Relaxed structures from a DFT study of interstitial S at the Lomer edge dislocation in Si (Fd-3m)

They can include metastable forms and reference structures, such as a clean host or a free molecule. Learned potentials proposed many of the starting structures, and made any amorphous part.

The defect in the dipole's cell (SSi560), relaxed in r2SCAN:
561
Lattice="19.118 -19.3038 -1.9265 19.1181 19.3038 1.9234 0 0 15.3992" pbc="T T T"
Si 19.2 -17.247 -0.001
Si 21.216 -15.864 -0.002
Si 17.391 -15.841 -0.003
Si 15.897 -11.674 -0.001
Si 19.63 -11.735 -0.002
Si 23.469 -11.729 -0.002
Si 12.123 -11.561 -0.004
Si 25.449 -10.366 -0.002
Si 10.193 -10.293 -0.002
Si 14.047 -10.296 -0.003
Si 17.786 -10.313 -0.001
Si 21.553 -10.339 -0.002
Si 8.273 -6.474 -0.001
Si 12.114 -6.473 -0.002
Si 15.826 -6.308 -0.002
Si 19.535 -6.183 -0.003
Si 23.407 -6.146 -0.001
Si 31.306 -6.068 -0.003
Si 27.368 -6.038 -0.001
Si 10.193 -5.239 -0.001
Si 6.49 -5.025 -0.001
Si 13.896 -5.023 -0.001
Si 17.576 -4.811 -0.002
Si 21.397 -4.79 -0.001
Si 25.312 -4.727 0.002
Si 33.353 -4.747 -0.002
Si 29.361 -4.616 -0.002
Si 8.989 -1.252 -0.001
Si 11.365 -1.25 -0.001
Si 27.373 -0.851 -0.004
Si 5.409 -0.766 0
Si 14.92 -0.768 -0.002
Si 1.544 -0.709 0
Si 18.722 -0.713 -0.001
Si 35.915 -0.668 -0.003
Si 22.444 -0.607 -0.002
Si 31.971 -0.556 -0.002
S 25.283 -0.561 0.201
Si 18.853 -18.591 1.924
Si 17.581 -14.483 1.923
Si 21.395 -14.493 1.923
Si 19.533 -13.103 1.923
Si 23.395 -13.132 1.923
Si 15.835 -12.982 1.928
Si 10.194 -9.013 1.923
Si 14.049 -9.011 1.922
Si 17.787 -8.977 1.923
Si 21.556 -8.946 1.921
Si 25.452 -8.93 1.923
Si 29.318 -8.934 1.924
Si 8.262 -7.748 1.924
Si 12.125 -7.748 1.923
Si 15.893 -7.622 1.923
Si 19.63 -7.553 1.921
Si 23.475 -7.558 1.92
Si 27.385 -7.487 1.924
Si 10.189 -3.994 1.924
Si 6.58 -3.725 1.925
Si 13.797 -3.724 1.925
Si 17.376 -3.457 1.925
Si 21.215 -3.416 1.922
Si 33.492 -3.351 1.924
Si 25.206 -3.317 1.917
Si 8.499 -2.482 1.926
Si 11.876 -2.479 1.924
Si 4.987 -2.099 1.925
Si 15.386 -2.095 1.922
Si 19.178 -2.042 1.919
Si 23.044 -1.98 1.898
Si 35.585 -2.022 1.923
Si 31.604 -1.913 1.934
Si 7.933 1.895 1.925
Si 12.428 1.896 1.927
Si 3.937 2.022 1.925
Si 16.415 2.029 1.929
Si 20.244 2.088 1.939
Si 34.522 2.101 1.921
Si 27.602 2.429 1.921
Si 31.023 2.509 1.941
Si 10.181 3.112 1.926
Si 6.04 3.344 1.924
Si 14.319 3.346 1.927
Si 18.244 3.459 1.933
Si 25.691 3.713 1.91
Si 32.943 3.744 1.932
Si 29.284 3.971 1.918
Si 8.255 7.484 1.925
Si 12.127 7.48 1.925
Si 16.032 7.569 1.926
Si 19.864 7.579 1.928
Si 23.609 7.625 1.924
Si 27.379 7.746 1.921
Si 10.194 8.923 1.925
Si 14.057 8.928 1.925
Si 17.944 8.966 1.926
Si 21.72 8.986 1.924
Si 25.455 9.01 1.922
Si 23.682 12.992 1.923
Si 16.122 13.132 1.924
Si 19.981 13.107 1.924
Si 18.12 14.496 1.924
Si 21.931 14.487 1.923
Si 29.44 -3.24 1.99
Si 27.297 -2.058 2.005
Si 23.961 2.236 2.013
Si 22.006 3.558 1.965
Si 19.201 -17.247 3.848
Si 21.216 -15.864 3.848
Si 17.393 -15.839 3.848
Si 19.631 -11.734 3.847
Si 23.469 -11.729 3.848
Si 12.123 -11.561 3.845
Si 25.448 -10.366 3.848
Si 10.194 -10.293 3.849
Si 14.047 -10.296 3.846
Si 17.788 -10.311 3.849
Si 21.554 -10.338 3.847
Si 8.273 -6.474 3.849
Si 12.114 -6.474 3.849
Si 15.825 -6.311 3.849
Si 19.535 -6.186 3.846
Si 23.408 -6.153 3.843
Si 10.193 -5.24 3.849
Si 13.896 -5.025 3.849
Si 17.575 -4.815 3.848
Si 21.399 -4.796 3.842
Si 25.31 -4.733 3.837
Si 8.999 -1.246 3.849
Si 11.38 -1.247 3.85
Si 5.41 -0.766 3.85
Si 14.966 -0.764 3.849
Si 1.543 -0.709 3.85
Si 18.837 -0.703 3.847
Si 22.707 -0.661 3.836
Si 35.91 -0.667 3.847
Si 26.71 -0.57 3.81
Si 7.543 0.544 3.85
Si 12.832 0.545 3.849
Si 3.604 0.669 3.85
Si 16.77 0.673 3.849
Si 20.642 0.724 3.844
Si 24.524 0.758 3.814
Si 34.104 0.768 3.848
Si 30.518 1.244 3.844
Si 6.166 4.742 3.849
Si 25.612 5.018 3.84
Si 29.303 5.229 3.84
Si 23.677 6.308 3.846
Si 27.389 6.474 3.848
Si 31.227 6.465 3.842
Si 21.724 10.32 3.849
Si 25.457 10.293 3.848
Si 19.881 11.741 3.85
Si 23.614 11.68 3.848
Si 22.121 15.843 3.848
Si 18.304 15.866 3.849
Si 20.315 17.251 3.848
Si 15.899 -11.672 3.851
Si 31.318 -6.087 3.874
Si 27.367 -6.05 3.855
Si 6.491 -5.025 3.85
Si 29.376 -4.656 3.896
Si 33.351 -4.747 3.852
Si 31.975 -0.547 3.851
Si 28.137 1.235 3.855
Si 10.186 4.572 3.851
Si 14.204 4.742 3.853
Si 18.088 4.822 3.859
Si 21.874 4.873 3.889
Si 33.027 5.037 3.855
Si 8.227 6.037 3.85
Si 12.147 6.035 3.852
Si 16.093 6.173 3.855
Si 19.935 6.234 3.869
Si 14.067 10.357 3.852
Si 17.955 10.351 3.852
Si 16.04 11.734 3.851
Si 12.147 11.799 3.855
Si 18.852 -18.591 5.773
Si 17.583 -14.482 5.773
Si 21.395 -14.493 5.773
Si 19.534 -13.101 5.773
Si 23.395 -13.132 5.772
Si 15.829 -12.989 5.773
Si 10.195 -9.012 5.773
Si 14.047 -9.013 5.773
Si 17.788 -8.975 5.773
Si 21.555 -8.946 5.771
Si 25.449 -8.933 5.775
Si 29.316 -8.936 5.777
Si 8.263 -7.748 5.774
Si 12.126 -7.747 5.774
Si 15.891 -7.624 5.774
Si 19.631 -7.552 5.772
Si 23.474 -7.558 5.77
Si 27.38 -7.492 5.778
Si 10.192 -3.994 5.774
Si 6.583 -3.723 5.774
Si 13.804 -3.723 5.774
Si 17.387 -3.458 5.772
Si 21.218 -3.43 5.77
Si 25.17 -3.344 5.767
Si 33.471 -3.344 5.774
Si 29.331 -3.13 5.772
Si 8.504 -2.479 5.774
Si 11.881 -2.479 5.774
Si 4.987 -2.099 5.775
Si 15.398 -2.098 5.773
Si 19.196 -2.049 5.77
Si 23.061 -2.016 5.763
Si 35.574 -2.02 5.772
Si 27.067 -1.902 5.76
Si 31.576 -1.9 5.774
Si 7.936 1.895 5.774
Si 12.442 1.894 5.775
Si 3.938 2.022 5.775
Si 16.443 2.023 5.775
Si 20.302 2.058 5.774
Si 24.108 2.091 5.753
Si 34.525 2.102 5.772
Si 27.623 2.473 5.772
Si 31.006 2.479 5.771
Si 10.188 3.11 5.775
Si 6.042 3.344 5.774
Si 14.336 3.342 5.775
Si 18.283 3.439 5.774
Si 22.112 3.463 5.771
Si 25.7 3.718 5.766
Si 32.928 3.725 5.772
Si 29.312 3.989 5.769
Si 8.254 7.484 5.775
Si 12.127 7.48 5.776
Si 16.032 7.57 5.779
Si 19.862 7.585 5.79
Si 23.615 7.622 5.771
Si 27.38 7.747 5.774
Si 10.193 8.923 5.777
Si 14.057 8.928 5.779
Si 17.942 8.97 5.783
Si 21.724 8.984 5.774
Si 25.456 9.011 5.774
Si 23.682 12.993 5.773
Si 16.121 13.135 5.776
Si 19.982 13.108 5.775
Si 18.12 14.496 5.775
Si 21.932 14.488 5.773
Si 19.201 -17.247 7.698
Si 21.217 -15.864 7.698
Si 17.393 -15.838 7.697
Si 15.9 -11.671 7.694
Si 19.632 -11.733 7.698
Si 23.468 -11.73 7.698
Si 12.123 -11.562 7.701
Si 25.447 -10.368 7.698
Si 10.194 -10.294 7.697
Si 14.047 -10.297 7.699
Si 17.788 -10.31 7.697
Si 21.554 -10.336 7.698
Si 8.274 -6.473 7.699
Si 12.115 -6.473 7.698
Si 15.826 -6.31 7.698
Si 19.533 -6.187 7.698
Si 23.4 -6.159 7.698
Si 27.354 -6.038 7.699
Si 31.285 -6.048 7.698
Si 10.194 -5.239 7.699
Si 6.491 -5.024 7.699
Si 13.897 -5.024 7.698
Si 17.577 -4.813 7.698
Si 21.397 -4.798 7.698
Si 25.294 -4.736 7.698
Si 33.341 -4.742 7.698
Si 29.323 -4.583 7.698
Si 9.002 -1.245 7.698
Si 11.383 -1.247 7.699
Si 5.41 -0.766 7.699
Si 14.973 -0.765 7.698
Si 1.542 -0.709 7.7
Si 18.847 -0.708 7.698
Si 22.726 -0.668 7.695
Si 35.907 -0.666 7.697
Si 26.673 -0.552 7.691
Si 31.966 -0.546 7.697
Si 7.544 0.544 7.699
Si 12.838 0.544 7.699
Si 3.604 0.669 7.699
Si 16.781 0.669 7.698
Si 20.657 0.712 7.696
Si 24.533 0.766 7.69
Si 34.1 0.767 7.696
Si 28.126 1.241 7.695
Si 30.508 1.244 7.696
Si 10.189 4.571 7.699
Si 6.167 4.742 7.699
Si 14.213 4.738 7.699
Si 18.108 4.807 7.697
Si 21.928 4.816 7.697
Si 25.607 5.018 7.694
Si 33.02 5.027 7.696
Si 29.313 5.235 7.695
Si 8.228 6.035 7.699
Si 12.152 6.031 7.699
Si 16.108 6.162 7.698
Si 19.971 6.197 7.698
Si 23.681 6.309 7.696
Si 27.391 6.468 7.695
Si 31.233 6.471 7.695
Si 21.728 10.32 7.698
Si 25.457 10.295 7.698
Si 14.07 10.351 7.709
Si 17.95 10.361 7.701
Si 16.035 11.738 7.702
Si 19.882 11.741 7.699
Si 23.614 11.682 7.698
Si 12.152 11.788 7.717
Si 22.119 15.844 7.698
Si 18.296 15.868 7.699
Si 20.311 17.251 7.698
Si 18.853 -18.591 9.623
Si 17.582 -14.482 9.623
Si 21.395 -14.493 9.623
Si 19.533 -13.102 9.623
Si 23.394 -13.132 9.623
Si 15.835 -12.981 9.618
Si 10.194 -9.014 9.622
Si 14.049 -9.011 9.623
Si 17.787 -8.977 9.623
Si 21.556 -8.945 9.625
Si 25.449 -8.932 9.623
Si 29.315 -8.934 9.62
Si 8.262 -7.748 9.623
Si 12.125 -7.748 9.622
Si 15.893 -7.623 9.623
Si 19.631 -7.552 9.625
Si 23.475 -7.556 9.628
Si 27.379 -7.488 9.622
Si 10.193 -3.994 9.623
Si 6.583 -3.723 9.623
Si 13.804 -3.723 9.623
Si 17.387 -3.457 9.623
Si 21.217 -3.43 9.625
Si 25.168 -3.342 9.628
Si 33.47 -3.344 9.622
Si 29.329 -3.128 9.622
Si 8.504 -2.478 9.623
Si 11.881 -2.479 9.624
Si 4.987 -2.099 9.624
Si 15.398 -2.097 9.623
Si 19.196 -2.049 9.625
Si 23.059 -2.016 9.626
Si 35.574 -2.02 9.621
Si 27.066 -1.902 9.623
Si 31.575 -1.899 9.621
Si 7.936 1.895 9.624
Si 12.442 1.894 9.623
Si 3.938 2.022 9.624
Si 16.444 2.022 9.622
Si 20.303 2.058 9.619
Si 24.11 2.093 9.625
Si 34.526 2.102 9.62
Si 27.625 2.475 9.617
Si 31.006 2.479 9.62
Si 10.188 3.11 9.623
Si 6.042 3.344 9.624
Si 14.337 3.341 9.623
Si 18.284 3.439 9.622
Si 22.113 3.462 9.623
Si 25.702 3.72 9.623
Si 32.928 3.725 9.62
Si 29.313 3.99 9.621
Si 8.254 7.482 9.624
Si 12.128 7.477 9.624
Si 16.039 7.562 9.621
Si 19.865 7.581 9.609
Si 23.616 7.62 9.623
Si 27.38 7.746 9.618
Si 10.193 8.919 9.625
Si 14.065 8.915 9.623
Si 17.945 8.966 9.616
Si 21.725 8.983 9.622
Si 25.457 9.01 9.621
Si 23.682 12.994 9.623
Si 16.113 13.139 9.625
Si 19.979 13.109 9.623
Si 18.115 14.497 9.623
Si 21.93 14.488 9.623
Si 19.201 -17.247 11.548
Si 21.216 -15.864 11.547
Si 17.392 -15.841 11.548
Si 15.897 -11.674 11.547
Si 19.63 -11.734 11.548
Si 23.469 -11.729 11.548
Si 12.123 -11.561 11.549
Si 25.448 -10.365 11.549
Si 10.193 -10.293 11.548
Si 14.047 -10.296 11.549
Si 17.786 -10.313 11.548
Si 21.553 -10.338 11.549
Si 8.273 -6.474 11.548
Si 12.114 -6.474 11.547
Si 15.825 -6.31 11.547
Si 31.314 -6.083 11.524
Si 27.362 -6.043 11.545
Si 10.193 -5.24 11.548
Si 6.49 -5.025 11.547
Si 13.897 -5.025 11.547
Si 17.576 -4.814 11.548
Si 33.351 -4.748 11.542
Si 29.37 -4.647 11.506
Si 8.999 -1.246 11.548
Si 11.38 -1.247 11.548
Si 5.41 -0.766 11.549
Si 14.967 -0.764 11.547
Si 1.543 -0.709 11.549
Si 18.837 -0.704 11.549
Si 35.91 -0.667 11.546
Si 31.975 -0.547 11.543
Si 7.543 0.544 11.549
Si 12.832 0.545 11.548
Si 3.604 0.669 11.549
Si 16.771 0.672 11.547
Si 20.642 0.724 11.549
Si 34.104 0.768 11.545
Si 28.139 1.238 11.535
Si 30.52 1.246 11.547
Si 10.186 4.571 11.548
Si 6.166 4.741 11.549
Si 14.206 4.74 11.546
Si 18.091 4.818 11.539
Si 21.881 4.865 11.512
Si 33.028 5.038 11.536
Si 8.226 6.036 11.549
Si 12.147 6.033 11.548
Si 16.097 6.168 11.545
Si 19.94 6.228 11.53
Si 23.678 6.307 11.549
Si 27.39 6.475 11.544
Si 31.227 6.465 11.55
Si 21.724 10.32 11.545
Si 25.457 10.293 11.546
Si 14.07 10.35 11.54
Si 17.955 10.351 11.545
Si 16.039 11.732 11.545
Si 19.881 11.741 11.546
Si 23.614 11.68 11.546
Si 12.151 11.79 11.534
Si 22.119 15.844 11.548
Si 18.296 15.868 11.548
Si 20.311 17.251 11.548
Si 19.536 -6.184 11.55
Si 23.408 -6.149 11.555
Si 21.4 -4.792 11.556
Si 25.306 -4.72 11.567
Si 22.707 -0.661 11.552
Si 26.709 -0.565 11.567
Si 24.527 0.754 11.556
Si 25.613 5.019 11.551
Si 29.304 5.229 11.552
Si 29.427 -3.225 13.412
Si 27.272 -2.038 13.386
Si 23.984 2.22 13.364
Si 22.019 3.544 13.436
Si 18.855 -18.591 13.473
Si 17.58 -14.483 13.472
Si 21.395 -14.493 13.472
Si 19.532 -13.103 13.472
Si 23.394 -13.132 13.472
Si 15.83 -12.985 13.473
Si 10.194 -9.012 13.473
Si 14.049 -9.01 13.473
Si 17.787 -8.977 13.473
Si 21.556 -8.945 13.474
Si 25.451 -8.929 13.474
Si 29.317 -8.933 13.472
Si 8.262 -7.748 13.473
Si 12.125 -7.747 13.473
Si 15.893 -7.622 13.473
Si 19.63 -7.553 13.474
Si 23.475 -7.556 13.477
Si 27.385 -7.486 13.473
Si 10.189 -3.994 13.473
Si 6.58 -3.725 13.472
Si 13.798 -3.724 13.472
Si 17.379 -3.457 13.471
Si 21.222 -3.411 13.478
Si 33.49 -3.352 13.47
Si 25.203 -3.303 13.494
Si 8.499 -2.482 13.471
Si 11.876 -2.479 13.474
Si 4.987 -2.099 13.474
Si 15.387 -2.095 13.474
Si 19.18 -2.041 13.478
Si 23.047 -1.966 13.501
Si 35.584 -2.022 13.471
Si 31.602 -1.911 13.461
Si 7.933 1.895 13.474
Si 12.429 1.896 13.471
Si 3.937 2.022 13.474
Si 16.417 2.029 13.468
Si 20.247 2.084 13.458
Si 34.522 2.1 13.472
Si 27.607 2.429 13.472
Si 31.026 2.51 13.45
Si 10.182 3.111 13.472
Si 6.04 3.344 13.474
Si 14.32 3.346 13.471
Si 18.249 3.456 13.465
Si 25.697 3.715 13.48
Si 32.945 3.745 13.46
Si 29.287 3.971 13.474
Si 8.254 7.484 13.474
Si 12.127 7.48 13.473
Si 16.033 7.568 13.471
Si 19.864 7.579 13.467
Si 23.61 7.625 13.47
Si 27.379 7.747 13.471
Si 10.193 8.923 13.473
Si 14.057 8.927 13.47
Si 17.944 8.965 13.471
Si 21.72 8.986 13.471
Si 25.455 9.01 13.471
Si 23.682 12.992 13.471
Si 16.121 13.133 13.471
Si 19.981 13.107 13.472
Si 18.119 14.496 13.472
Si 21.931 14.487 13.472
Si 7.541 0.544 15.399
Si 12.805 0.547 15.399
Si 3.604 0.669 15.399
Si 16.705 0.675 15.398
Si 20.462 0.752 15.4
Si 34.104 0.76 15.396
Si 23.982 1.101 15.391
Si 28.247 1.256 15.397
Si 30.598 1.302 15.394
Si 10.185 4.572 15.399
Si 6.166 4.742 15.399
Si 14.204 4.741 15.399
Si 18.09 4.818 15.398
Si 21.888 4.857 15.396
Si 25.6 5.027 15.396
Si 33.022 5.032 15.396
Si 29.303 5.225 15.396
Si 8.227 6.037 15.399
Si 12.147 6.035 15.399
Si 16.094 6.172 15.398
Si 19.944 6.223 15.397
Si 23.67 6.316 15.396
Si 27.388 6.471 15.395
Si 31.225 6.463 15.396
Si 21.724 10.32 15.397
Si 25.456 10.293 15.397
Si 14.067 10.356 15.397
Si 17.954 10.351 15.398
Si 16.039 11.733 15.397
Si 19.88 11.741 15.397
Si 23.613 11.68 15.397
Si 12.147 11.799 15.394
Si 22.121 15.843 15.398
Si 18.303 15.865 15.397
Si 20.314 17.251 15.397
